Relaxed crystal structures

RuSi (Pm-3m), relaxed in r2SCAN:
{"group": "Pm-3m", "cell": {"a": 2.913}, "sites": [["Si", "1a", 0, 0, 0], ["Ru", "1b", 0.5, 0.5, 0.5]]}

PdGa (Pm-3m), relaxed in r2SCAN:
{"group": "Pm-3m", "cell": {"a": 3.078}, "sites": [["Ga", "1a", 0, 0, 0], ["Pd", "1b", 0.5, 0.5, 0.5]]}
